Relaxed crystal structures

Al8C3N4 (R-3m), relaxed in r2SCAN:
{"group": "R-3m", "cell": {"a": 3.213, "c": 55.347}, "sites": [["C", "3a", 0, 0, 0], ["C", "6c", 0, 0, 0.1901], ["N", "6c", 0, 0, 0.0958], ["N", "6c", 0, 0, 0.2826], ["Al", "6c", 0, 0, 0.0627], ["Al", "6c", 0, 0, 0.1501], ["Al", "6c", 0, 0, 0.2252], ["Al", "6c", 0, 0, 0.3158]]}

B13C3N12 (P-3m1), relaxed in r2SCAN:
{"group": "P-3m1", "cell": {"a": 5.023, "c": 24.195}, "sites": [["B", "2d", "1/3", "2/3", 0], ["C", "6i", 0.1594, 0.8406, 0], ["N", "2c", 0, 0, 0.1446], ["N", "6i", 0.5, 0.5, 0.1444], ["B", "2d", "2/3", "1/3", 0.1445], ["B", "6i", 0.1666, 0.8334, 0.1444], ["N", "2d", "2/3", "1/3", 0.2865], ["N", "6i", 0.1667, 0.8333, 0.2865], ["B", "2d", "1/3", "2/3", 0.2865], ["B", "6i", 0.8333, 0.1667, 0.2865], ["B", "2d", "2/3", "1/3", 0.4289], ["B", "6i", 0.1667, 0.8333, 0.4289], ["N", "2d", "1/3", "2/3", 0.4289], ["N", "6i", 0.8333, 0.1667, 0.4289]]}

KB4CN3 (P-6m2), relaxed in r2SCAN:
{"group": "P-6m2", "cell": {"a": 5.119, "c": 5.657}, "sites": [["C", "1a", 0, 0, 0], ["K", "1b", 0, 0, 0.5], ["B", "3j", 0.1678, 0.8322, 0], ["B", "1e", "2/3", "1/3", 0], ["N", "3j", 0.4997, 0.5003, 0]]}

KB4CN3 (Cmcm), relaxed in r2SCAN:
{"group": "Cmcm", "cell": {"a": 5.12, "b": 8.865, "c": 10.723}, "sites": [["K", "4a", 0, 0, 0], ["C", "4c", 0, 0.1649, 0.25], ["B", "4c", 0, 0.3324, 0.25], ["B", "8g", 0.252, 0.0821, 0.25], ["B", "4c", 0, 0.8308, 0.25], ["N", "4c", 0, 0.6649, 0.25], ["N", "8g", 0.25, 0.9155, 0.25]]}

RbB4CN3 (Cmcm), relaxed in r2SCAN:
{"group": "Cmcm", "cell": {"a": 5.122, "b": 8.866, "c": 11.354}, "sites": [["Rb", "4a", 0, 0, 0], ["C", "4c", 0, 0.1755, 0.25], ["B", "4c", 0, 0.3429, 0.25], ["B", "8g", 0.2517, 0.0925, 0.25], ["B", "4c", 0, 0.8414, 0.25], ["N", "4c", 0, 0.6754, 0.25], ["N", "8g", 0.25, 0.926, 0.25]]}

KB4C2N3 (Amm2), relaxed in r2SCAN:
{"group": "Amm2", "cell": {"a": 5.378, "b": 7.648, "c": 13.241}, "sites": [["K", "2b", 0.5, 0, 0.2222], ["K", "2b", 0.5, 0, 0.9118], ["C", "2a", 0, 0, -0.0077], ["C", "2a", 0, 0, 0.1009], ["C", "4d", 0, 0.3375, 0.4382], ["B", "2a", 0, 0, 0.3271], ["B", "2a", 0, 0, 0.6587], ["B", "4d", 0, 0.3347, -0.0059], ["B", "4d", 0, 0.335, 0.3247], ["B", "4d", 0, 0.3296, 0.658], ["N", "2a", 0, 0, 0.4373], ["N", "2a", 0, 0, 0.7679], ["N", "4d", 0, 0.3373, 0.1048], ["N", "4d", 0, 0.3335, 0.7699]]}

KB4CN3 (P63/mmc), relaxed in r2SCAN:
{"group": "P6_3/mmc", "cell": {"a": 5.118, "c": 10.653}, "sites": [["K", "2a", 0, 0, 0], ["C", "2c", "1/3", "2/3", 0.25], ["B", "2d", "1/3", "2/3", 0.75], ["B", "6h", 0.1669, 0.3338, 0.25], ["N", "6h", 0.8339, 0.6678, 0.25]]}

CsB4CN3 (P63/mmc), relaxed in r2SCAN:
{"group": "P6_3/mmc", "cell": {"a": 5.12, "c": 11.998}, "sites": [["Cs", "2a", 0, 0, 0], ["C", "2c", "1/3", "2/3", 0.25], ["B", "2d", "1/3", "2/3", 0.75], ["B", "6h", 0.1665, 0.333, 0.25], ["N", "6h", 0.8339, 0.6678, 0.25]]}

KB4CN3 (P-6m2), relaxed in r2SCAN:
{"group": "P-6m2", "cell": {"a": 5.118, "c": 5.335}, "sites": [["K", "1b", 0, 0, 0.5], ["C", "1c", "1/3", "2/3", 0], ["B", "1e", "2/3", "1/3", 0], ["B", "3j", 0.1669, 0.8331, 0], ["N", "3j", 0.8339, 0.1661, 0]]}

KB3CN2 (Amm2), relaxed in r2SCAN:
{"group": "Amm2", "cell": {"a": 5.272, "b": 7.745, "c": 4.47}, "sites": [["K", "2b", 0.5, 0, 0.6667], ["C", "2a", 0, 0, 0.0361], ["B", "2a", 0, 0, 0.3729], ["B", "4d", 0, 0.3304, 0.369], ["N", "4d", 0, 0.3339, 0.0377]]}

KB4CN3 (Pmm2), relaxed in r2SCAN:
{"group": "Pmm2", "cell": {"a": 5.123, "b": 5.334, "c": 4.43}, "sites": [["K", "1a", 0, 0, 0], ["B", "1b", 0, 0.5, 0.3032], ["B", "1d", 0.5, 0.5, 0.3098], ["B", "2f", 0.2543, 0.5, 0.8052], ["C", "1b", 0, 0.5, 0.6398], ["N", "1d", 0.5, 0.5, 0.6394], ["N", "2f", 0.254, 0.5, 0.1385]]}
